Relaxed crystal structures

Th5Ge3 (P63/mcm), relaxed in r2SCAN:
{"group": "P6_3/mcm", "cell": {"a": 8.994, "c": 6.35}, "sites": [["Th", "4d", "1/3", "2/3", 0], ["Th", "6g", 0.2598, 0, 0.25], ["Ge", "6g", 0.618, 0, 0.25]]}
